Relaxed structures from a DFT study of Co(tmeda)(C2H5)Cl adsorbed on Al/Co-terminated CoAl(110)

They can include metastable forms and reference structures, such as a clean host or a free molecule. Learned potentials proposed many of the starting structures, and made any amorphous part.

A slab (Al56C8ClCo57H21N2, net moment 1.6 μB), relaxed in rev-vdW-DF2 with the first 56 atoms held:
145
Lattice="13.9062 0 0 -4.6354 11.472 0 0 0 25" pbc="T T F"
Al 0 0 6
Al 6.953 0 6
Co 4.635 0.819 6
Co 11.589 0.819 6
Al 2.318 1.639 6
Al 9.271 1.639 6
Co 0 2.458 6
Co 6.953 2.458 6
Al 4.635 3.278 6
Al 11.589 3.278 6
Co 2.318 4.097 6
Co 9.271 4.097 6
Al 0 4.917 6
Al 6.953 4.917 6
Co -2.318 5.736 6
Co 4.635 5.736 6
Al 2.318 6.555 6
Al 9.271 6.555 6
Co 0 7.375 6
Co 6.953 7.375 6
Al -2.318 8.194 6
Al 4.635 8.194 6
Co 2.318 9.014 6
Co 9.271 9.014 6
Al 0 9.833 6
Al 6.953 9.833 6
Co -2.318 10.653 6
Co 4.635 10.653 6
Al 3.477 0 8.007
Al 10.43 0 8.007
Co 1.159 0.819 8.007
Co 8.112 0.819 8.007
Al 5.794 1.639 8.007
Al 12.747 1.639 8.007
Co 3.477 2.458 8.007
Co 10.43 2.458 8.007
Al 1.159 3.278 8.007
Al 8.112 3.278 8.007
Co -1.159 4.097 8.007
Co 5.794 4.097 8.007
Al 3.477 4.917 8.007
Al 10.43 4.917 8.007
Co 1.159 5.736 8.007
Co 8.112 5.736 8.007
Al -1.159 6.555 8.007
Al 5.794 6.555 8.007
Co 3.477 7.375 8.007
Co 10.43 7.375 8.007
Al 1.159 8.194 8.007
Al 8.112 8.194 8.007
Co -1.159 9.014 8.007
Co 5.794 9.014 8.007
Al -3.477 9.833 8.007
Al 3.477 9.833 8.007
Co 1.159 10.653 8.007
Co 8.112 10.653 8.007
Al -0.005 0.01 10.045
Co 4.638 0.816 9.989
Co 11.607 0.798 10.008
Al 2.326 1.649 9.998
Al 9.262 1.647 10.01
Co 0.003 2.455 9.992
Co 6.95 2.454 9.994
Al 4.638 3.276 10.021
Al 11.588 3.278 10.003
Co 2.326 4.098 9.992
Co 9.27 4.1 9.995
Al 0.011 4.907 10.01
Al 6.951 4.91 10.006
Co 4.635 5.734 9.989
Co 11.581 5.748 9.999
Al 2.319 6.555 10
Al 9.274 6.555 10.045
Co -0.002 7.386 9.988
Co 6.953 7.383 10.015
Al -2.322 8.197 10.013
Al 4.63 8.186 10.023
Co 2.313 9.011 9.984
Co 9.258 9.026 10.027
Al 0 9.832 10.027
Al 6.959 9.829 10.046
Co 4.637 10.637 9.985
Co -2.316 10.653 9.992
Al 2.312 11.47 10.004
Co 8.08 0.806 11.931
Co 1.209 0.896 11.937
Co 3.465 2.452 11.942
Co 10.449 2.466 11.931
Co -1.171 4.072 11.933
Co 5.812 4.092 11.943
Co 1.204 5.745 11.93
Co 8.089 5.672 11.945
Co 3.446 7.35 11.933
Co 1.168 10.662 11.939
Al 10.366 0.058 11.995
Al -1.078 6.46 12.03
Co 10.497 7.407 12.031
Co -1.187 8.969 11.982
Co 5.777 9.014 11.978
Al -3.481 9.966 12.019
Al 3.501 0.004 12.095
Al 5.782 1.648 12.138
Al 12.765 1.645 12.091
Al 8.121 3.242 12.143
Al 1.162 3.32 12.142
Al 3.496 4.896 12.144
Al 10.432 4.912 12.106
Al 5.772 6.528 12.097
Al 8.116 8.087 12.12
Al 1.151 8.197 12.123
Al 3.447 9.82 12.077
Co 8.089 10.582 12.158
H 7.598 11.134 13.638
H 5.875 8.789 13.731
Cl -2.354 8.312 13.854
Co 9.294 9.034 13.991
C 7.667 10.081 14.224
C 6.231 9.625 14.434
H 5.513 10.462 14.408
H 9.016 5.952 14.858
H -1.649 11.303 14.94
H 1 1.123 14.965
H 10.708 6.383 15.212
H 8.028 10.547 15.162
H 6.066 9.122 15.398
C 9.684 6.416 15.597
H 7.221 7.273 15.669
N 9.252 7.818 15.829
C 0.675 0.604 15.88
H 13.482 0.611 15.91
H -1.519 9.788 15.857
N -3.442 10.706 15.866
C -1.977 10.783 15.851
C 7.896 7.721 16.408
H 9.636 5.847 16.545
H -2.711 8.207 16.529
H 7.523 8.71 16.691
H -1.605 11.35 16.731
H 1.045 1.171 16.761
C 10.165 8.431 16.838
C -3.919 9.934 17.017
H 8.924 10.175 17.176
H 7.917 7.08 17.31
H 10.003 7.927 17.812
H -3.391 10.239 17.948

A slab (Al56C8ClCo57H21N2, net moment 2.2 μB), relaxed in rev-vdW-DF2 with the first 56 atoms held:
145
Lattice="13.9062 0 0 -4.6354 11.472 0 0 0 25" pbc="T T F"
Al 0 0 6
Al 6.953 0 6
Co 4.635 0.819 6
Co 11.589 0.819 6
Al 2.318 1.639 6
Al 9.271 1.639 6
Co 0 2.458 6
Co 6.953 2.458 6
Al 4.635 3.278 6
Al 11.589 3.278 6
Co 2.318 4.097 6
Co 9.271 4.097 6
Al 0 4.917 6
Al 6.953 4.917 6
Co -2.318 5.736 6
Co 4.635 5.736 6
Al 2.318 6.555 6
Al 9.271 6.555 6
Co 0 7.375 6
Co 6.953 7.375 6
Al -2.318 8.194 6
Al 4.635 8.194 6
Co 2.318 9.014 6
Co 9.271 9.014 6
Al 0 9.833 6
Al 6.953 9.833 6
Co -2.318 10.653 6
Co 4.635 10.653 6
Al 3.477 0 8.007
Al 10.43 0 8.007
Co 1.159 0.819 8.007
Co 8.112 0.819 8.007
Al 5.794 1.639 8.007
Al 12.747 1.639 8.007
Co 3.477 2.458 8.007
Co 10.43 2.458 8.007
Al 1.159 3.278 8.007
Al 8.112 3.278 8.007
Co -1.159 4.097 8.007
Co 5.794 4.097 8.007
Al 3.477 4.917 8.007
Al 10.43 4.917 8.007
Co 1.159 5.736 8.007
Co 8.112 5.736 8.007
Al -1.159 6.555 8.007
Al 5.794 6.555 8.007
Co 3.477 7.375 8.007
Co 10.43 7.375 8.007
Al 1.159 8.194 8.007
Al 8.112 8.194 8.007
Co -1.159 9.014 8.007
Co 5.794 9.014 8.007
Al -3.477 9.833 8.007
Al 3.477 9.833 8.007
Co 1.159 10.653 8.007
Co 8.112 10.653 8.007
Al 6.965 0 10.009
Co 4.628 0.836 10.012
Co 11.594 0.808 9.996
Al 9.267 1.639 10.006
Co 0.015 2.452 9.998
Co 6.944 2.463 9.995
Al 4.625 3.27 10.037
Al 11.577 3.284 10.007
Co 2.345 4.086 10.029
Co 9.26 4.096 9.995
Al -0.002 4.927 9.998
Al 6.943 4.916 10.009
Co 4.627 5.726 10.002
Co 11.583 5.731 9.993
Al 9.263 6.548 10.004
Al 2.319 6.567 10.008
Co 0 7.377 9.987
Co 6.951 7.379 9.99
Al -2.313 8.177 10.006
Al 4.64 8.197 10.003
Co 2.325 9.019 9.985
Co 9.271 9.018 10.006
Al 0.006 9.829 9.994
Al 6.962 9.837 10.042
Co -2.335 10.656 10.003
Co 4.645 10.653 9.995
Al 9.27 11.469 10.011
Al 2.321 1.641 10.073
Co 8.134 0.825 11.942
Co 10.393 2.46 11.932
Co -1.174 4.142 11.925
Co 8.095 5.728 11.934
Co 1.138 5.779 11.918
Co 10.403 7.341 11.925
Co 3.488 7.414 11.928
Co -1.135 9.009 11.917
Co 5.776 9.003 11.944
Co 1.169 10.638 11.915
Co 1.094 0.812 12.044
Al 12.685 1.73 12.034
Al 1.134 3.369 12.043
Co 5.768 4.08 11.962
Co 8.153 10.736 12.005
Al -1.139 11.421 12.04
Al 5.846 1.597 12.089
Al 8.098 3.281 12.144
Al 10.414 4.904 12.135
Al -1.175 6.576 12.134
Al 5.787 6.554 12.107
Al 1.169 8.204 12.12
Al 8.099 8.191 12.099
Al -3.411 9.722 12.089
Al 3.475 9.854 12.134
Al 5.8 11.471 12.13
Co 3.491 2.382 12.248
Al 3.433 5.012 12.176
H 4.501 3.632 12.89
Co 1.702 2.094 13.944
Cl -4.417 11.002 13.947
C 3.534 1.792 14.133
H 4.044 2.633 14.632
H -0.925 3.471 14.626
H -1.314 11.086 14.559
H 4.939 0.279 14.839
H 3.403 7.428 14.806
C 3.859 0.516 14.9
H 1.001 4.778 14.915
H 5.354 6.111 14.991
H 12.914 1.795 15.249
H 1.809 6.78 15.23
N 3.407 5.394 15.332
H 5.263 4.389 15.429
C -0.649 2.816 15.464
C 2.876 6.747 15.492
N 0.829 2.823 15.641
C 4.836 5.383 15.632
C 1.236 4.251 15.853
H 3.626 0.644 15.974
H 3.246 3.488 16.128
C 2.715 4.446 16.208
H -1.138 3.176 16.388
H 3.005 7.114 16.535
H 0.588 4.666 16.649
H 0.791 0.969 16.651
H 5.039 5.651 16.693
C 1.135 1.995 16.832
H 2.213 1.977 17.026
H 2.809 4.771 17.27
H 0.617 2.4 17.721

A slab (Al56C8ClCo57H21N2, net moment 1.2 μB), relaxed in rev-vdW-DF2 with the first 56 atoms held:
145
Lattice="13.9062 0 0 -4.6354 11.472 0 0 0 25" pbc="T T F"
Al 0 0 6
Al 6.953 0 6
Co 4.635 0.819 6
Co 11.589 0.819 6
Al 2.318 1.639 6
Al 9.271 1.639 6
Co 0 2.458 6
Co 6.953 2.458 6
Al 4.635 3.278 6
Al 11.589 3.278 6
Co 2.318 4.097 6
Co 9.271 4.097 6
Al 0 4.917 6
Al 6.953 4.917 6
Co -2.318 5.736 6
Co 4.635 5.736 6
Al 2.318 6.555 6
Al 9.271 6.555 6
Co 0 7.375 6
Co 6.953 7.375 6
Al -2.318 8.194 6
Al 4.635 8.194 6
Co 2.318 9.014 6
Co 9.271 9.014 6
Al 0 9.833 6
Al 6.953 9.833 6
Co -2.318 10.653 6
Co 4.635 10.653 6
Al 3.477 0 8.007
Al 10.43 0 8.007
Co 1.159 0.819 8.007
Co 8.112 0.819 8.007
Al 5.794 1.639 8.007
Al 12.747 1.639 8.007
Co 3.477 2.458 8.007
Co 10.43 2.458 8.007
Al 1.159 3.278 8.007
Al 8.112 3.278 8.007
Co -1.159 4.097 8.007
Co 5.794 4.097 8.007
Al 3.477 4.917 8.007
Al 10.43 4.917 8.007
Co 1.159 5.736 8.007
Co 8.112 5.736 8.007
Al -1.159 6.555 8.007
Al 5.794 6.555 8.007
Co 3.477 7.375 8.007
Co 10.43 7.375 8.007
Al 1.159 8.194 8.007
Al 8.112 8.194 8.007
Co -1.159 9.014 8.007
Co 5.794 9.014 8.007
Al -3.477 9.833 8.007
Al 3.477 9.833 8.007
Co 1.159 10.653 8.007
Co 8.112 10.653 8.007
Al 6.953 -0.001 10.015
Al 13.9 0.008 10.014
Co 4.638 0.811 9.991
Co 11.579 0.824 9.992
Al 2.315 1.64 10
Al 9.261 1.635 10.039
Co 0 2.461 9.992
Co 6.962 2.456 9.998
Al 4.633 3.289 10.013
Al 11.588 3.271 10.007
Co 2.318 4.098 9.993
Co 9.27 4.101 9.996
Al 0.005 4.917 10.011
Al 6.959 4.923 10.002
Co 4.639 5.736 9.993
Co 11.578 5.749 10.01
Al 2.316 6.552 10.001
Al 9.279 6.56 10.036
Co -0.006 7.39 9.987
Co 6.965 7.375 9.993
Al 4.643 8.181 10.006
Co 2.319 9.019 10.003
Co 9.282 8.998 10.022
Al 0.013 9.839 10.032
Al 6.946 9.841 9.993
Co -2.318 10.634 9.998
Co 4.621 10.652 10.004
Al -2.328 8.188 10.055
Co 1.164 0.86 11.928
Co 3.441 2.467 11.929
Co 10.441 2.459 11.947
Co -1.164 4.092 11.925
Co 5.823 4.151 11.932
Co 1.178 5.74 11.934
Co 3.457 7.348 11.923
Co 5.801 9.036 11.918
Co 8.063 10.668 11.926
Co 8.016 0.823 12.001
Co 8.118 5.74 11.966
Co -1.143 8.988 12.001
Co 1.176 10.737 11.998
Al 3.467 0 12.069
Al 10.402 0.012 12.11
Al 12.752 1.642 12.13
Al 5.726 1.741 12.058
Al 1.146 3.3 12.14
Al 8.117 3.274 12.14
Al 3.488 4.908 12.138
Al 10.444 4.877 12.081
Al -1.114 6.527 12.076
Al 5.783 6.59 12.138
Al 1.166 8.189 12.104
Al 8.059 8.235 12.077
Al 3.53 9.737 12.091
Al -3.556 9.908 12.095
Co 10.449 7.365 12.259
H 9.04 6.729 12.913
Co -2.314 8.981 13.896
Cl 2.571 11.1 13.866
C 10.838 7.341 14.202
H -1.405 5.945 14.615
H 3.698 0.112 14.73
H 9.896 7.649 14.713
H 1.935 0.164 14.808
H 10.892 5.338 15.034
C -2.39 6.253 15.007
H 0.248 9.647 15.259
C -1.797 11.387 15.389
N -1.822 9.9 15.623
H 5.448 0.668 15.85
C -0.483 9.394 16.038
H -2.249 6.561 16.06
H -0.53 8.3 16.133
H 2.74 1.877 16.173
H 5.14 2.325 16.447
H -3.808 9.961 16.361
C 2.866 0.85 16.596
C -2.828 9.563 16.659
C 5.242 1.26 16.752
H -2.898 8.475 16.758
H -0.187 9.849 16.996
H 1.981 0.675 17.228
N 4.053 0.768 17.442
H 6.114 1.17 17.415
H -2.537 9.987 17.635
H 3.665 2.587 18.512
C 3.844 1.502 18.683
H 2.977 1.092 19.221
H 4.73 1.4 19.326

A slab (Al56C8ClCo57H21N2, net moment 0.9 μB), relaxed in rev-vdW-DF2 with the first 56 atoms held:
145
Lattice="13.9062 0 0 -4.6354 11.472 0 0 0 25" pbc="T T F"
Al 0 0 6
Al 6.953 0 6
Co 4.635 0.819 6
Co 11.589 0.819 6
Al 2.318 1.639 6
Al 9.271 1.639 6
Co 0 2.458 6
Co 6.953 2.458 6
Al 4.635 3.278 6
Al 11.589 3.278 6
Co 2.318 4.097 6
Co 9.271 4.097 6
Al 0 4.917 6
Al 6.953 4.917 6
Co -2.318 5.736 6
Co 4.635 5.736 6
Al 2.318 6.555 6
Al 9.271 6.555 6
Co 0 7.375 6
Co 6.953 7.375 6
Al -2.318 8.194 6
Al 4.635 8.194 6
Co 2.318 9.014 6
Co 9.271 9.014 6
Al 0 9.833 6
Al 6.953 9.833 6
Co -2.318 10.653 6
Co 4.635 10.653 6
Al 3.477 0 8.007
Al 10.43 0 8.007
Co 1.159 0.819 8.007
Co 8.112 0.819 8.007
Al 5.794 1.639 8.007
Al 12.747 1.639 8.007
Co 3.477 2.458 8.007
Co 10.43 2.458 8.007
Al 1.159 3.278 8.007
Al 8.112 3.278 8.007
Co -1.159 4.097 8.007
Co 5.794 4.097 8.007
Al 3.477 4.917 8.007
Al 10.43 4.917 8.007
Co 1.159 5.736 8.007
Co 8.112 5.736 8.007
Al -1.159 6.555 8.007
Al 5.794 6.555 8.007
Co 3.477 7.375 8.007
Co 10.43 7.375 8.007
Al 1.159 8.194 8.007
Al 8.112 8.194 8.007
Co -1.159 9.014 8.007
Co 5.794 9.014 8.007
Al -3.477 9.833 8.007
Al 3.477 9.833 8.007
Co 1.159 10.653 8.007
Co 8.112 10.653 8.007
Al 6.949 -0.001 10.024
Al 13.893 0.002 10.007
Co 4.641 0.814 9.992
Co 11.583 0.816 9.991
Al 2.312 1.643 9.999
Al 9.271 1.638 10.018
Co -0.005 2.461 9.991
Co 6.96 2.456 9.994
Al 4.648 3.274 10.008
Al 11.588 3.277 10.01
Co 2.313 4.104 9.996
Co 9.275 4.098 9.993
Al 0.009 4.91 10.032
Al 6.963 4.92 10.012
Co -2.313 5.74 9.993
Co 4.64 5.747 9.995
Al 2.32 6.552 10.006
Al 9.274 6.554 10.007
Co -0.015 7.392 10.021
Co 6.954 7.378 9.996
Al -2.316 8.199 10.036
Al 4.636 8.191 10.034
Co 2.313 9.011 9.994
Co 9.273 9.006 9.992
Al -0.014 9.845 10.035
Al 6.952 9.831 10.012
Co -2.318 10.634 10.016
Co 4.635 10.651 9.988
Co 1.146 0.833 11.916
Co 8.111 0.817 11.947
Co 3.477 2.435 11.923
Co 10.441 2.459 11.939
Co -1.175 4.067 11.945
Co 5.838 4.093 11.933
Co 8.134 5.746 11.938
Co 5.806 9.025 11.948
Co 8.091 10.654 11.94
Co 1.25 5.729 11.991
Al -1.125 6.487 12.046
Co 3.461 7.295 11.984
Co 10.427 7.373 11.966
Al 1.127 8.265 11.988
Co 1.149 10.661 11.992
Al 3.459 0.03 12.057
Al 10.425 0.01 12.134
Al 12.745 1.625 12.138
Al 5.799 1.652 12.122
Al 1.16 3.275 12.128
Al 8.136 3.276 12.132
Al 3.553 4.827 12.057
Al 10.432 4.907 12.141
Al 5.808 6.556 12.127
Al 8.11 8.197 12.144
Al 3.488 9.829 12.063
Al -3.538 9.864 12.074
Co -1.167 9.08 12.22
H -2.183 7.829 12.85
Cl 2.049 6.925 13.843
C -1.357 9.707 14.113
Co 0.247 8.735 14.26
H 3.712 0.393 14.523
H -2.159 9.047 14.48
H -2.628 11.403 14.634
H 3.417 9.51 14.781
C -1.597 11.042 14.812
H 1.996 11.463 14.783
H -1.238 5.795 14.956
H 0.489 5.645 15.357
C -0.479 6.002 15.723
C 2.975 9.223 15.745
H -2.534 7.577 15.794
N 1.559 9.659 15.79
C 1.591 11.139 15.752
H 5.22 0.073 15.874
H 3.069 8.139 15.855
H -1.506 10.914 15.91
N -0.432 7.457 15.996
C -1.76 7.826 16.532
H 6.872 0.056 16.564
H -0.748 5.448 16.644
H 3.542 9.718 16.556
H 1.497 7.142 16.752
H -1.817 8.898 16.753
C 0.607 7.733 17.015
C 0.952 9.209 17.066
H 0.046 9.809 17.238
H -1.962 7.255 17.458
H 1.641 9.408 17.911
H 0.27 7.387 18.013

A slab (Al56C8ClCo57H21N2, net moment 1.7 μB), relaxed in rev-vdW-DF2 with the first 56 atoms held:
145
Lattice="13.9062 0 0 -4.6354 11.472 0 0 0 25" pbc="T T F"
Al 0 0 6
Al 6.953 0 6
Co 4.635 0.819 6
Co 11.589 0.819 6
Al 2.318 1.639 6
Al 9.271 1.639 6
Co 0 2.458 6
Co 6.953 2.458 6
Al 4.635 3.278 6
Al 11.589 3.278 6
Co 2.318 4.097 6
Co 9.271 4.097 6
Al 0 4.917 6
Al 6.953 4.917 6
Co -2.318 5.736 6
Co 4.635 5.736 6
Al 2.318 6.555 6
Al 9.271 6.555 6
Co 0 7.375 6
Co 6.953 7.375 6
Al -2.318 8.194 6
Al 4.635 8.194 6
Co 2.318 9.014 6
Co 9.271 9.014 6
Al 0 9.833 6
Al 6.953 9.833 6
Co -2.318 10.653 6
Co 4.635 10.653 6
Al 3.477 0 8.007
Al 10.43 0 8.007
Co 1.159 0.819 8.007
Co 8.112 0.819 8.007
Al 5.794 1.639 8.007
Al 12.747 1.639 8.007
Co 3.477 2.458 8.007
Co 10.43 2.458 8.007
Al 1.159 3.278 8.007
Al 8.112 3.278 8.007
Co -1.159 4.097 8.007
Co 5.794 4.097 8.007
Al 3.477 4.917 8.007
Al 10.43 4.917 8.007
Co 1.159 5.736 8.007
Co 8.112 5.736 8.007
Al -1.159 6.555 8.007
Al 5.794 6.555 8.007
Co 3.477 7.375 8.007
Co 10.43 7.375 8.007
Al 1.159 8.194 8.007
Al 8.112 8.194 8.007
Co -1.159 9.014 8.007
Co 5.794 9.014 8.007
Al -3.477 9.833 8.007
Al 3.477 9.833 8.007
Co 1.159 10.653 8.007
Co 8.112 10.653 8.007
Al 0.004 0.003 10.004
Co 4.625 0.822 9.991
Co 11.595 0.819 9.989
Al 2.324 1.643 10.035
Al 9.276 1.63 10
Co 0.007 2.458 9.992
Co 6.948 2.47 9.995
Al 4.636 3.281 10.004
Al 11.595 3.271 10.014
Co 2.325 4.097 10
Co 9.261 4.107 10.022
Al -0.006 4.916 9.999
Co 4.652 5.727 10.023
Co 11.582 5.737 9.994
Al 9.263 6.547 10.027
Al 2.31 6.57 10.007
Co 6.966 7.348 10.03
Co -0.007 7.374 9.991
Al -2.318 8.198 10.002
Al 4.639 8.195 10.004
Co 2.315 9.014 9.993
Co 9.27 9.011 9.988
Al -0.005 9.827 10.007
Al 6.949 9.842 10.011
Co 4.636 10.649 9.992
Co -2.32 10.656 9.993
Al 2.323 11.459 10.009
Al 6.963 4.92 10.077
Co 1.141 0.812 11.94
Co 8.152 0.799 11.93
Co 10.422 2.428 11.928
Co -1.137 4.1 11.94
Co 1.121 5.723 11.92
Co 3.499 7.406 11.929
Co 10.435 7.373 11.935
Co -1.167 9.003 11.934
Co 5.773 9.012 11.935
Co 1.145 10.605 11.933
Co 8.13 10.69 11.932
Al 5.862 1.529 12.036
Co 3.579 2.449 11.98
Co 5.801 4.024 12.028
Al 3.395 5.024 12.045
Al 12.739 1.655 12.133
Al 8.117 3.22 12.097
Al 1.168 3.268 12.093
Al 10.48 4.859 12.08
Al -1.162 6.555 12.136
Al 1.162 8.167 12.129
Al 8.069 8.298 12.055
Al -3.477 9.834 12.13
Al 3.47 9.84 12.142
Al -1.164 11.461 12.12
Al 5.813 11.453 12.14
Al 5.804 6.565 12.166
Co 8.182 5.741 12.252
H 9.104 7.005 12.822
Cl 4.255 3.671 13.857
Co 6.711 4.845 14.121
C 8.583 5.173 14.078
H 8.988 4.149 14.245
H 4.064 6.7 14.72
H 7.045 1.489 14.818
H 6.091 8.006 14.812
H 10.439 5.94 14.888
H 9.166 7.16 14.857
C 9.351 6.092 15.024
H 5.368 1.956 15.221
C 6.4 1.94 15.586
H 8.886 2.681 15.679
N 5.833 6.118 15.738
C 4.358 6.265 15.688
C 6.375 7.496 15.744
H 3.854 5.301 15.799
H 7.465 7.478 15.824
N 6.876 3.31 15.885
H 9.143 5.867 16.086
C 8.239 3.146 16.434
H 6.444 1.312 16.498
H 4.026 6.94 16.5
H 4.957 3.716 16.62
H 5.96 8.065 16.599
H 8.673 4.107 16.725
C 5.997 3.931 16.901
C 6.218 5.43 16.993
H 7.278 5.649 17.187
H 8.208 2.487 17.323
H 5.641 5.842 17.846
H 6.168 3.466 17.894
